Relaxed structures: bilayer RhSe

The layers stand free in vacuum.

One layer alone (2 Rh and 2 Se atoms), relaxed in r2SCAN+rVV10:
4
Lattice="3.8969 0 0 0 3.8969 0 0 0 22.68" pbc="T T F"
Se 1.948 0 12.421
Rh 0 0 13.893
Rh 1.948 1.948 13.893
Se 0 1.948 15.365
